Relaxed surfaces of YPtSbO6 (P-31c)

Miller indices refer to the conventional cell with roughly a = 5.3 Å, c = 9.1 Å. A slab's termination, or an adsorbate's site, needn't be the most stable one. Unless it was free, the lattice is the bulk crystal's, which may come from another functional.

A (10-12) slab with H2O added as an adsorbate (H2O73Pt12Sb12Y12), relaxed in r2SCAN with the first 36 atoms held:
111
Lattice="10.4602 0 0 0 13.2642 0 0 0 24.3562" pbc="T T F"
O 4.234 3.28 6.374
O 9.464 3.282 6.373
O 1.674 10.029 6.421
O 6.905 10.031 6.421
O 3.408 6.038 6.733
O 8.637 6.039 6.734
O 0.847 12.692 6.786
O 6.077 12.693 6.786
Sb 2.751 4.308 7.131
Sb 7.981 4.308 7.131
Pt 0.091 10.962 7.134
Pt 5.32 10.963 7.135
O 1.709 2.559 7.216
O 6.94 2.558 7.217
O 4.352 9.115 7.32
O 9.582 9.115 7.319
O 0.942 4.964 7.63
O 6.171 4.964 7.631
Y 2.5 0.394 7.67
Y 7.731 0.394 7.67
Y 5.104 7.037 7.701
Y 10.333 7.036 7.701
O 3.542 11.648 7.867
O 8.773 11.649 7.868
Pt 0.035 3.208 8.085
Pt 5.265 3.207 8.086
Sb 2.676 9.835 8.064
Sb 7.907 9.836 8.064
O 4.485 1.412 8.541
O 9.715 1.413 8.541
O 1.851 8.032 8.497
O 7.082 8.032 8.497
O 0.957 10.675 8.839
O 6.187 10.675 8.839
O 3.582 4.038 8.885
O 8.812 4.038 8.885
O 1.683 0.308 9.73
O 6.915 0.297 9.736
O 4.286 6.926 9.736
O 9.49 6.9 9.712
O 8.588 9.62 9.946
O 0.827 2.975 9.962
O 6.059 2.976 9.96
O 3.37 9.624 9.953
Pt 2.578 7.809 10.343
Pt 7.806 7.805 10.345
Sb 0.011 1.198 10.358
Sb 5.249 1.201 10.353
O 1.623 6.045 10.617
O 6.85 6.048 10.65
O 4.345 12.71 10.692
O 9.566 12.71 10.699
Y 2.615 3.979 10.922
Y 7.839 3.976 10.928
Y 5.25 10.627 10.927
Y 10.438 10.604 10.975
O 3.604 1.923 11.22
O 8.825 1.915 11.228
O 0.878 8.499 11.155
O 6.119 8.528 11.174
Pt 2.652 0.162 11.498
Pt 7.875 0.153 11.518
Sb 10.426 6.747 11.476
Sb 5.209 6.776 11.513
O 4.392 5.004 11.907
O 9.639 4.965 11.886
O 1.888 11.611 11.906
O 7.084 11.603 11.934
O 0.954 1.045 12.131
O 6.179 1.059 12.132
O 8.764 7.625 12.113
O 3.516 7.658 12.139
O 1.654 3.914 12.969
O 6.871 3.957 12.979
O 9.529 10.505 12.981
O 4.284 10.476 13.07
O 0.74 6.527 13.295
O 3.434 13.194 13.319
O 5.91 6.615 13.356
O 8.643 13.203 13.35
Pt 10.425 4.732 13.766
Pt 5.188 4.786 13.782
Sb 2.588 11.415 13.781
Sb 7.933 11.352 13.773
O 1.766 9.606 13.929
Y 2.57 7.556 14.106
O 6.942 9.608 14.099
Y 0.143 0.913 14.169
Y 5.368 0.935 14.153
O 4.302 3.014 14.229
O 9.515 2.989 14.225
Y 8.016 7.571 14.216
O 6.208 12.099 14.534
O 3.501 5.434 14.633
O 8.764 5.389 14.645
O 0.966 12.14 14.596
Sb 2.488 3.658 14.724
Sb 7.705 3.664 14.728
Pt 0.027 10.279 14.807
Pt 5.222 10.398 14.758
O 9.623 8.541 14.933
O 1.848 1.924 15.122
O 7.046 1.935 15.123
O 4.21 8.709 15.313
O 3.636 11.359 15.429
O 0.994 4.673 15.477
O 6.229 4.701 15.49
O 8.876 11.243 15.459
H 3.658 9.126 16.001
O 0.924 9.938 16.527
H 1.413 10.748 16.725

A (10-12) slab with H2O added as an adsorbate (H2O73Pt12Sb12Y12), relaxed in r2SCAN with the first 36 atoms held:
111
Lattice="10.4602 0 0 0 13.2642 0 0 0 24.3562" pbc="T T F"
O 4.234 3.28 6.374
O 9.464 3.282 6.373
O 1.674 10.029 6.421
O 6.905 10.031 6.421
O 3.408 6.038 6.733
O 8.637 6.039 6.734
O 0.847 12.692 6.786
O 6.077 12.693 6.786
Sb 2.751 4.308 7.131
Sb 7.981 4.308 7.131
Pt 0.091 10.962 7.134
Pt 5.32 10.963 7.135
O 1.709 2.559 7.216
O 6.94 2.558 7.217
O 4.352 9.115 7.32
O 9.582 9.115 7.319
O 0.942 4.964 7.63
O 6.171 4.964 7.631
Y 2.5 0.394 7.67
Y 7.731 0.394 7.67
Y 5.104 7.037 7.701
Y 10.333 7.036 7.701
O 3.542 11.648 7.867
O 8.773 11.649 7.868
Pt 0.035 3.208 8.085
Pt 5.265 3.207 8.086
Sb 2.676 9.835 8.064
Sb 7.907 9.836 8.064
O 4.485 1.412 8.541
O 9.715 1.413 8.541
O 1.851 8.032 8.497
O 7.082 8.032 8.497
O 0.957 10.675 8.839
O 6.187 10.675 8.839
O 3.582 4.038 8.885
O 8.812 4.038 8.885
O 1.682 0.304 9.731
O 6.912 0.302 9.73
O 4.279 6.92 9.727
O 9.507 6.911 9.728
O 3.364 9.634 9.95
O 8.597 9.625 9.948
O 0.826 2.976 9.962
O 6.056 2.975 9.962
Pt 2.586 7.814 10.348
Pt 7.811 7.808 10.347
Sb 0.01 1.202 10.356
Sb 5.24 1.201 10.356
O 1.631 6.052 10.613
O 6.849 6.054 10.64
O 4.333 12.713 10.702
O 9.57 12.707 10.699
Y 2.611 3.991 10.926
Y 7.837 3.988 10.926
Y 0.001 10.611 10.928
Y 5.228 10.615 10.928
O 3.595 1.921 11.226
O 8.822 1.916 11.226
O 0.885 8.524 11.154
O 6.119 8.522 11.165
Pt 2.638 0.163 11.512
Pt 7.874 0.153 11.507
Sb 5.196 6.773 11.509
Sb 10.449 6.766 11.497
O 4.392 4.989 11.901
O 9.634 4.983 11.892
O 1.858 11.61 11.915
O 7.105 11.594 11.903
O 6.178 1.048 12.127
O 0.94 1.053 12.131
O 3.534 7.667 12.133
O 8.767 7.653 12.125
O 1.638 3.914 12.974
O 6.865 3.937 12.971
O 9.492 10.504 13.035
O 4.296 10.597 13.019
O 0.742 6.539 13.3
O 5.951 6.554 13.329
O 8.62 13.188 13.348
O 3.366 13.22 13.362
Pt 5.179 4.754 13.777
Pt 10.412 4.75 13.759
Sb 2.568 11.409 13.792
Sb 7.782 11.396 13.792
O 1.699 9.605 14.002
O 6.919 9.589 13.989
Y 0.113 0.932 14.153
Y 5.356 0.929 14.153
O 4.283 2.992 14.22
O 9.5 2.997 14.212
Y 7.923 7.583 14.166
Y 2.751 7.601 14.301
O 0.877 12.115 14.544
O 6.113 12.129 14.526
O 8.743 5.415 14.632
Sb 2.472 3.64 14.723
Sb 7.698 3.662 14.724
O 3.502 5.382 14.665
Pt 5.145 10.273 14.734
Pt 10.384 10.288 14.731
O 1.816 1.915 15.131
O 7.051 1.928 15.121
O 9.596 8.535 15.087
O 4.469 8.548 15.159
O 3.558 11.211 15.44
O 8.797 11.223 15.433
O 0.95 4.617 15.498
O 6.215 4.681 15.488
H 0.371 7.698 15.73
H 1.063 6.296 16.038
O 1.24 7.265 16.01

A (10-12) slab with H2O added as an adsorbate (H2O73Pt12Sb12Y12), relaxed in r2SCAN with the first 36 atoms held:
111
Lattice="10.4602 0 0 0 13.2642 0 0 0 24.3562" pbc="T T F"
O 4.234 3.28 6.374
O 9.464 3.282 6.373
O 1.674 10.029 6.421
O 6.905 10.031 6.421
O 3.408 6.038 6.733
O 8.637 6.039 6.734
O 0.847 12.692 6.786
O 6.077 12.693 6.786
Sb 2.751 4.308 7.131
Sb 7.981 4.308 7.131
Pt 0.091 10.962 7.134
Pt 5.32 10.963 7.135
O 1.709 2.559 7.216
O 6.94 2.558 7.217
O 4.352 9.115 7.32
O 9.582 9.115 7.319
O 0.942 4.964 7.63
O 6.171 4.964 7.631
Y 2.5 0.394 7.67
Y 7.731 0.394 7.67
Y 5.104 7.037 7.701
Y 10.333 7.036 7.701
O 3.542 11.648 7.867
O 8.773 11.649 7.868
Pt 0.035 3.208 8.085
Pt 5.265 3.207 8.086
Sb 2.676 9.835 8.064
Sb 7.907 9.836 8.064
O 4.485 1.412 8.541
O 9.715 1.413 8.541
O 1.851 8.032 8.497
O 7.082 8.032 8.497
O 0.957 10.675 8.839
O 6.187 10.675 8.839
O 3.582 4.038 8.885
O 8.812 4.038 8.885
O 1.672 0.308 9.72
O 6.913 0.301 9.732
O 4.281 6.919 9.726
O 9.51 6.916 9.727
O 3.366 9.629 9.948
O 8.593 9.629 9.947
O 0.82 2.977 9.966
O 6.055 2.977 9.963
Pt 2.585 7.812 10.344
Pt 7.814 7.812 10.344
Sb 0.005 1.199 10.355
Sb 5.24 1.2 10.367
O 1.631 6.051 10.627
O 6.86 6.052 10.627
O 4.326 12.704 10.682
O 9.564 12.71 10.705
Y 2.615 3.979 10.924
Y 7.84 3.981 10.929
Y 5.225 10.623 10.924
Y 10.447 10.617 10.92
O 3.581 1.912 11.22
O 8.82 1.914 11.234
O 0.888 8.524 11.153
O 6.119 8.526 11.155
Pt 2.635 0.15 11.498
Pt 7.859 0.156 11.515
Sb 5.215 6.771 11.498
Sb 10.446 6.769 11.498
O 4.399 4.996 11.895
O 9.634 4.993 11.898
O 1.856 11.593 11.888
O 7.085 11.597 11.913
O 0.94 1.045 12.129
O 6.162 1.042 12.134
O 3.543 7.669 12.125
O 8.773 7.666 12.126
O 1.649 3.908 12.979
O 6.881 3.939 12.98
O 4.27 10.548 13.029
O 9.492 10.555 13.02
O 0.75 6.559 13.311
O 5.975 6.564 13.312
O 3.37 13.187 13.335
O 8.59 13.2 13.367
Pt 5.196 4.771 13.771
Pt 10.434 4.763 13.768
Sb 2.547 11.395 13.766
Sb 7.773 11.392 13.796
O 1.683 9.59 13.976
O 6.897 9.577 14.006
Y 0.088 0.934 14.133
O 4.291 3.018 14.227
O 9.528 3.015 14.218
Y 2.722 7.576 14.182
Y 7.958 7.572 14.186
Y 5.377 0.943 14.275
O 0.883 12.131 14.532
O 3.518 5.421 14.636
O 8.765 5.421 14.644
O 6.106 12.094 14.556
Sb 2.488 3.666 14.729
Sb 7.721 3.681 14.733
Pt 5.129 10.256 14.738
Pt 10.369 10.277 14.719
O 4.371 8.529 15.091
O 9.612 8.547 15.062
O 1.827 1.923 15.16
O 7.118 1.949 15.163
O 3.515 11.174 15.446
O 8.784 11.201 15.435
O 1.001 4.68 15.485
O 6.232 4.706 15.481
H 3.09 0.953 15.87
O 3.956 0.515 16.072
H 3.782 12.805 16.062

A (10-12) slab with H2O added as an adsorbate (H2O73Pt12Sb12Y12), relaxed in r2SCAN with the first 36 atoms held:
111
Lattice="10.4602 0 0 0 13.2642 0 0 0 24.3562" pbc="T T F"
O 4.234 3.28 6.374
O 9.464 3.282 6.373
O 1.674 10.029 6.421
O 6.905 10.031 6.421
O 3.408 6.038 6.733
O 8.637 6.039 6.734
O 0.847 12.692 6.786
O 6.077 12.693 6.786
Sb 2.751 4.308 7.131
Sb 7.981 4.308 7.131
Pt 0.091 10.962 7.134
Pt 5.32 10.963 7.135
O 1.709 2.559 7.216
O 6.94 2.558 7.217
O 4.352 9.115 7.32
O 9.582 9.115 7.319
O 0.942 4.964 7.63
O 6.171 4.964 7.631
Y 2.5 0.394 7.67
Y 7.731 0.394 7.67
Y 5.104 7.037 7.701
Y 10.333 7.036 7.701
O 3.542 11.648 7.867
O 8.773 11.649 7.868
Pt 0.035 3.208 8.085
Pt 5.265 3.207 8.086
Sb 2.676 9.835 8.064
Sb 7.907 9.836 8.064
O 4.485 1.412 8.541
O 9.715 1.413 8.541
O 1.851 8.032 8.497
O 7.082 8.032 8.497
O 0.957 10.675 8.839
O 6.187 10.675 8.839
O 3.582 4.038 8.885
O 8.812 4.038 8.885
O 1.686 0.321 9.724
O 6.924 0.294 9.739
O 4.287 6.921 9.732
O 9.504 6.904 9.721
O 3.375 9.626 9.948
O 8.587 9.626 9.949
O 0.821 2.977 9.963
O 6.067 2.974 9.958
Pt 2.586 7.811 10.343
Pt 7.813 7.804 10.343
Sb 0.006 1.199 10.354
Sb 5.255 1.202 10.351
O 1.631 6.05 10.623
O 6.858 6.046 10.632
O 4.342 12.716 10.686
O 9.574 12.703 10.717
Y 2.611 3.985 10.925
Y 7.847 3.982 10.931
Y 5.247 10.62 10.924
Y 10.419 10.592 10.975
O 0.883 8.512 11.141
O 3.614 1.93 11.225
O 8.824 1.905 11.24
O 6.125 8.523 11.168
Pt 7.872 0.14 11.53
Pt 2.652 0.177 11.488
Sb 5.215 6.768 11.507
Sb 10.442 6.76 11.493
O 4.396 4.993 11.899
O 9.637 4.98 11.894
O 1.867 11.623 11.851
O 7.077 11.596 11.951
O 6.18 1.047 12.131
O 0.958 1.065 12.117
O 8.77 7.645 12.115
O 3.541 7.67 12.128
O 1.645 3.919 12.972
O 6.874 3.932 12.976
O 9.453 10.484 13.05
O 4.303 10.583 13.036
O 0.745 6.545 13.308
O 5.954 6.564 13.326
O 3.405 13.205 13.335
O 8.6 13.187 13.379
Sb 2.565 11.415 13.709
Pt 5.188 4.763 13.775
Pt 10.425 4.754 13.772
Sb 7.803 11.37 13.838
O 1.698 9.611 13.856
Y 0.115 0.95 14.13
O 6.869 9.591 14.093
Y 5.386 0.925 14.156
O 4.29 2.997 14.235
O 9.511 3.005 14.227
Y 2.692 7.575 14.168
Y 7.991 7.59 14.202
O 0.92 12.157 14.497
O 3.51 5.41 14.636
O 8.754 5.407 14.648
O 6.106 12.096 14.589
Sb 2.479 3.653 14.725
Sb 7.705 3.67 14.73
Pt 10.443 10.313 14.742
Pt 5.094 10.259 14.776
O 9.601 8.573 14.985
O 1.815 1.925 15.128
O 7.06 1.936 15.138
O 4.311 8.55 15.147
O 3.427 11.152 15.448
O 0.995 4.679 15.486
O 6.219 4.689 15.489
O 8.852 11.248 15.474
H 2.066 10.483 16.241
O 1.146 10.14 16.487
H 0.79 10.723 17.168

A (10-12) slab with H2O added as an adsorbate (H2O73Pt12Sb12Y12), relaxed in r2SCAN with the first 36 atoms held:
111
Lattice="10.4602 0 0 0 13.2642 0 0 0 24.3562" pbc="T T F"
O 4.234 3.28 6.374
O 9.464 3.282 6.373
O 1.674 10.029 6.421
O 6.905 10.031 6.421
O 3.408 6.038 6.733
O 8.637 6.039 6.734
O 0.847 12.692 6.786
O 6.077 12.693 6.786
Sb 2.751 4.308 7.131
Sb 7.981 4.308 7.131
Pt 0.091 10.962 7.134
Pt 5.32 10.963 7.135
O 1.709 2.559 7.216
O 6.94 2.558 7.217
O 4.352 9.115 7.32
O 9.582 9.115 7.319
O 0.942 4.964 7.63
O 6.171 4.964 7.631
Y 2.5 0.394 7.67
Y 7.731 0.394 7.67
Y 5.104 7.037 7.701
Y 10.333 7.036 7.701
O 3.542 11.648 7.867
O 8.773 11.649 7.868
Pt 0.035 3.208 8.085
Pt 5.265 3.207 8.086
Sb 2.676 9.835 8.064
Sb 7.907 9.836 8.064
O 4.485 1.412 8.541
O 9.715 1.413 8.541
O 1.851 8.032 8.497
O 7.082 8.032 8.497
O 0.957 10.675 8.839
O 6.187 10.675 8.839
O 3.582 4.038 8.885
O 8.812 4.038 8.885
O 1.684 0.306 9.731
O 6.914 0.299 9.734
O 4.286 6.925 9.735
O 9.492 6.902 9.713
O 8.589 9.62 9.946
O 0.828 2.974 9.962
O 6.058 2.976 9.96
O 3.369 9.625 9.953
Pt 2.578 7.809 10.343
Pt 7.807 7.805 10.344
Sb 0.012 1.197 10.357
Sb 5.248 1.201 10.353
O 1.624 6.045 10.618
O 6.852 6.047 10.649
O 4.345 12.709 10.695
O 9.566 12.71 10.697
Y 2.615 3.978 10.923
Y 7.84 3.975 10.928
Y 5.248 10.626 10.929
Y 10.44 10.606 10.976
O 3.603 1.921 11.22
O 8.827 1.915 11.228
O 0.881 8.5 11.159
O 6.12 8.527 11.171
Pt 2.651 0.16 11.502
Pt 7.875 0.154 11.515
Sb 10.426 6.748 11.477
Sb 5.21 6.775 11.51
O 4.391 5.005 11.906
O 9.638 4.966 11.886
O 1.886 11.61 11.916
O 7.084 11.605 11.928
O 0.953 1.045 12.131
O 6.179 1.06 12.131
O 8.764 7.626 12.113
O 3.52 7.661 12.137
O 1.653 3.916 12.969
O 6.87 3.957 12.978
O 9.529 10.505 12.981
O 4.281 10.475 13.073
O 0.741 6.529 13.296
O 3.43 13.195 13.324
O 8.643 13.204 13.346
O 5.909 6.615 13.355
Pt 10.424 4.734 13.766
Pt 5.186 4.787 13.782
Sb 2.584 11.416 13.794
Sb 7.931 11.352 13.766
O 1.761 9.607 13.949
Y 2.575 7.558 14.102
O 6.939 9.608 14.082
Y 0.139 0.917 14.168
Y 5.365 0.936 14.152
O 4.3 3.016 14.23
O 9.513 2.992 14.225
Y 8.017 7.576 14.216
O 6.207 12.103 14.525
O 3.5 5.437 14.632
O 8.762 5.391 14.644
O 0.96 12.147 14.605
Sb 2.486 3.661 14.725
Sb 7.703 3.666 14.728
Pt 0.018 10.285 14.814
Pt 5.223 10.403 14.757
O 9.62 8.545 14.942
O 1.845 1.927 15.122
O 7.045 1.937 15.123
O 4.207 8.716 15.315
O 3.644 11.368 15.433
O 0.992 4.675 15.479
O 6.227 4.703 15.49
O 8.863 11.248 15.457
H 3.653 9.133 16
O 0.9 9.969 16.542
H 1.294 10.815 16.792

A (10-12) slab with NH3 added as an adsorbate (H3NO72Pt12Sb12Y12), relaxed in r2SCAN with the first 36 atoms held:
112
Lattice="10.4602 0 0 0 13.2642 0 0 0 24.3562" pbc="T T F"
O 4.234 3.28 6.374
O 9.464 3.282 6.373
O 1.674 10.029 6.421
O 6.905 10.031 6.421
O 3.408 6.038 6.733
O 8.637 6.039 6.734
O 0.847 12.692 6.786
O 6.077 12.693 6.786
Sb 2.751 4.308 7.131
Sb 7.981 4.308 7.131
Pt 0.091 10.962 7.134
Pt 5.32 10.963 7.135
O 1.709 2.559 7.216
O 6.94 2.558 7.217
O 4.352 9.115 7.32
O 9.582 9.115 7.319
O 0.942 4.964 7.63
O 6.171 4.964 7.631
Y 2.5 0.394 7.67
Y 7.731 0.394 7.67
Y 5.104 7.037 7.701
Y 10.333 7.036 7.701
O 3.542 11.648 7.867
O 8.773 11.649 7.868
Pt 0.035 3.208 8.085
Pt 5.265 3.207 8.086
Sb 2.676 9.835 8.064
Sb 7.907 9.836 8.064
O 4.485 1.412 8.541
O 9.715 1.413 8.541
O 1.851 8.032 8.497
O 7.082 8.032 8.497
O 0.957 10.675 8.839
O 6.187 10.675 8.839
O 3.582 4.038 8.885
O 8.812 4.038 8.885
O 1.689 0.297 9.727
O 6.917 0.299 9.727
O 4.292 6.908 9.731
O 9.518 6.929 9.721
O 3.372 9.63 9.946
O 8.594 9.629 9.948
O 0.834 2.971 9.959
O 6.059 2.974 9.963
Sb 0.017 1.197 10.346
Pt 2.597 7.81 10.34
Pt 7.818 7.81 10.343
Sb 5.245 1.196 10.351
O 6.874 6.045 10.643
O 1.643 6.052 10.624
O 4.343 12.705 10.705
O 9.574 12.706 10.7
Y 2.62 3.979 10.93
Y 5.229 10.608 10.933
Y 10.457 10.615 10.93
Y 7.828 3.965 10.978
O 3.603 1.912 11.232
O 8.832 1.907 11.223
O 0.904 8.528 11.15
O 6.123 8.512 11.164
Pt 2.646 0.154 11.51
Pt 7.874 0.152 11.506
Sb 5.222 6.751 11.508
Sb 10.457 6.775 11.487
O 4.403 4.982 11.91
O 9.649 4.996 11.863
O 1.856 11.604 11.911
O 7.085 11.603 11.909
O 0.954 1.054 12.116
O 6.185 1.055 12.118
O 3.553 7.665 12.12
O 8.789 7.677 12.112
O 1.639 3.909 12.976
O 6.86 3.925 13.041
O 4.253 10.561 13.025
O 9.485 10.557 13.024
O 0.738 6.563 13.308
O 5.958 6.554 13.334
O 3.362 13.21 13.365
O 8.596 13.2 13.358
Pt 10.403 4.762 13.735
Pt 5.181 4.759 13.806
Sb 2.536 11.41 13.8
Sb 7.766 11.402 13.796
O 1.67 9.593 13.995
O 6.895 9.594 13.989
Y 0.103 0.949 14.112
Y 5.374 0.959 14.149
O 9.484 3 14.141
Y 2.726 7.589 14.167
Y 7.958 7.585 14.151
O 4.263 3.005 14.264
O 0.855 12.127 14.534
O 6.092 12.125 14.539
O 8.723 5.449 14.562
Sb 2.447 3.661 14.736
O 3.472 5.411 14.665
Pt 5.121 10.278 14.729
Pt 10.351 10.274 14.73
Sb 7.728 3.668 14.838
O 4.364 8.549 15.089
O 9.599 8.544 15.098
O 1.772 1.943 15.167
O 7.036 1.921 15.151
O 3.534 11.207 15.446
O 8.763 11.205 15.443
O 0.911 4.643 15.498
O 6.202 4.69 15.515
H 9.754 4.032 16.582
N 8.776 3.801 16.814
H 8.727 2.936 17.341
H 8.379 4.55 17.372

A (10-12) slab with NH3 added as an adsorbate (H3NO72Pt12Sb12Y12), relaxed in r2SCAN with the first 36 atoms held:
112
Lattice="10.4602 0 0 0 13.2642 0 0 0 24.3562" pbc="T T F"
O 4.234 3.28 6.374
O 9.464 3.282 6.373
O 1.674 10.029 6.421
O 6.905 10.031 6.421
O 3.408 6.038 6.733
O 8.637 6.039 6.734
O 0.847 12.692 6.786
O 6.077 12.693 6.786
Sb 2.751 4.308 7.131
Sb 7.981 4.308 7.131
Pt 0.091 10.962 7.134
Pt 5.32 10.963 7.135
O 1.709 2.559 7.216
O 6.94 2.558 7.217
O 4.352 9.115 7.32
O 9.582 9.115 7.319
O 0.942 4.964 7.63
O 6.171 4.964 7.631
Y 2.5 0.394 7.67
Y 7.731 0.394 7.67
Y 5.104 7.037 7.701
Y 10.333 7.036 7.701
O 3.542 11.648 7.867
O 8.773 11.649 7.868
Pt 0.035 3.208 8.085
Pt 5.265 3.207 8.086
Sb 2.676 9.835 8.064
Sb 7.907 9.836 8.064
O 4.485 1.412 8.541
O 9.715 1.413 8.541
O 1.851 8.032 8.497
O 7.082 8.032 8.497
O 0.957 10.675 8.839
O 6.187 10.675 8.839
O 3.582 4.038 8.885
O 8.812 4.038 8.885
O 1.681 0.305 9.727
O 6.913 0.303 9.73
O 4.287 6.915 9.736
O 9.508 6.917 9.725
O 3.368 9.627 9.948
O 8.595 9.632 9.948
O 0.827 2.977 9.962
O 6.055 2.975 9.962
Pt 2.585 7.809 10.347
Pt 7.817 7.814 10.349
Sb 0.01 1.202 10.355
Sb 5.241 1.2 10.354
O 1.624 6.054 10.639
O 6.863 6.054 10.634
O 4.337 12.707 10.697
O 9.567 12.712 10.701
Y 2.612 3.989 10.927
Y 7.841 3.988 10.925
Y 5.229 10.612 10.926
Y 10.455 10.612 10.928
O 3.595 1.917 11.226
O 8.824 1.917 11.227
O 0.89 8.521 11.16
O 6.121 8.526 11.165
Pt 2.641 0.156 11.504
Pt 7.87 0.158 11.51
Sb 5.222 6.772 11.515
Sb 10.43 6.771 11.505
O 4.4 4.996 11.908
O 9.626 4.986 11.896
O 1.864 11.601 11.9
O 7.089 11.605 11.911
O 6.172 1.047 12.127
O 0.948 1.053 12.125
O 3.539 7.662 12.129
O 8.769 7.668 12.127
O 1.639 3.937 12.971
O 6.861 3.908 12.97
O 4.254 10.529 13.026
O 9.516 10.579 13.022
O 5.97 6.544 13.333
O 0.718 6.553 13.327
O 3.377 13.195 13.347
O 8.603 13.205 13.357
Pt 5.183 4.745 13.775
Pt 10.409 4.752 13.773
Sb 2.542 11.4 13.787
Sb 7.79 11.402 13.791
O 1.679 9.592 13.984
O 6.913 9.602 14.001
Y 0.122 0.927 14.147
Y 5.341 0.928 14.147
O 4.266 2.992 14.212
O 9.516 2.987 14.211
Y 2.694 7.581 14.171
Y 7.976 7.591 14.289
O 0.871 12.125 14.527
O 6.109 12.12 14.539
Sb 7.703 3.622 14.713
Sb 2.464 3.657 14.725
O 3.514 5.406 14.653
O 8.729 5.374 14.655
Pt 5.135 10.297 14.726
Pt 10.369 10.271 14.734
O 1.813 1.926 15.128
O 7.064 1.888 15.114
O 4.31 8.578 15.09
O 9.681 8.544 15.154
O 3.556 11.244 15.429
O 8.777 11.201 15.444
O 6.186 4.573 15.505
O 0.98 4.677 15.488
H 5.706 7.718 16.055
N 6.619 7.306 16.292
H 6.458 6.303 16.398
H 6.924 7.685 17.181

A (10-12) slab with NH3 added as an adsorbate (H3NO72Pt12Sb12Y12), relaxed in r2SCAN with the first 36 atoms held:
112
Lattice="10.4602 0 0 0 13.2642 0 0 0 24.3562" pbc="T T F"
O 4.234 3.28 6.374
O 9.464 3.282 6.373
O 1.674 10.029 6.421
O 6.905 10.031 6.421
O 3.408 6.038 6.733
O 8.637 6.039 6.734
O 0.847 12.692 6.786
O 6.077 12.693 6.786
Sb 2.751 4.308 7.131
Sb 7.981 4.308 7.131
Pt 0.091 10.962 7.134
Pt 5.32 10.963 7.135
O 1.709 2.559 7.216
O 6.94 2.558 7.217
O 4.352 9.115 7.32
O 9.582 9.115 7.319
O 0.942 4.964 7.63
O 6.171 4.964 7.631
Y 2.5 0.394 7.67
Y 7.731 0.394 7.67
Y 5.104 7.037 7.701
Y 10.333 7.036 7.701
O 3.542 11.648 7.867
O 8.773 11.649 7.868
Pt 0.035 3.208 8.085
Pt 5.265 3.207 8.086
Sb 2.676 9.835 8.064
Sb 7.907 9.836 8.064
O 4.485 1.412 8.541
O 9.715 1.413 8.541
O 1.851 8.032 8.497
O 7.082 8.032 8.497
O 0.957 10.675 8.839
O 6.187 10.675 8.839
O 3.582 4.038 8.885
O 8.812 4.038 8.885
O 1.683 0.307 9.732
O 6.912 0.301 9.729
O 4.28 6.918 9.726
O 9.508 6.917 9.724
O 3.364 9.629 9.948
O 8.595 9.629 9.947
O 0.822 2.976 9.964
O 6.053 2.977 9.962
Pt 2.584 7.811 10.343
Pt 7.813 7.812 10.343
Sb 0.008 1.199 10.356
Sb 5.24 1.199 10.366
O 1.629 6.051 10.625
O 6.86 6.052 10.625
O 4.325 12.707 10.696
O 9.569 12.709 10.704
Y 2.615 3.98 10.923
Y 7.837 3.978 10.929
Y 5.224 10.623 10.925
Y 10.452 10.618 10.925
O 3.586 1.915 11.228
O 8.822 1.914 11.232
O 0.887 8.523 11.151
O 6.117 8.525 11.154
Pt 2.637 0.155 11.516
Pt 7.861 0.156 11.511
Sb 5.215 6.769 11.497
Sb 10.443 6.769 11.494
O 4.397 4.996 11.894
O 9.624 4.996 11.895
O 1.852 11.601 11.906
O 7.087 11.597 11.904
O 6.168 1.044 12.128
O 0.94 1.053 12.133
O 3.543 7.667 12.124
O 8.774 7.669 12.123
O 1.635 3.927 12.968
O 6.871 3.931 12.98
O 4.261 10.555 13.02
O 9.493 10.562 13.019
O 0.738 6.563 13.31
O 5.975 6.558 13.31
O 3.362 13.193 13.37
O 8.584 13.202 13.366
Pt 5.187 4.768 13.77
Pt 10.418 4.77 13.768
Sb 2.541 11.393 13.785
Sb 7.768 11.391 13.79
O 1.67 9.583 13.975
O 6.903 9.572 13.985
Y 0.09 0.934 14.138
O 4.274 3.019 14.223
O 9.514 3.018 14.217
Y 2.713 7.576 14.175
Y 7.955 7.572 14.178
Y 5.363 0.937 14.262
O 0.872 12.124 14.545
O 6.095 12.082 14.542
O 3.511 5.423 14.632
O 8.749 5.421 14.648
Sb 2.468 3.674 14.719
Sb 7.708 3.675 14.733
Pt 5.126 10.233 14.72
Pt 10.357 10.27 14.724
O 4.383 8.505 15.085
O 9.606 8.541 15.078
O 7.098 1.946 15.176
O 1.779 1.954 15.156
O 3.515 11.125 15.446
O 8.77 11.196 15.436
O 0.994 4.708 15.48
O 6.217 4.696 15.485
H 3.195 0.998 16.211
N 4.111 0.557 16.331
H 3.943 12.811 16.367
H 4.503 0.857 17.216
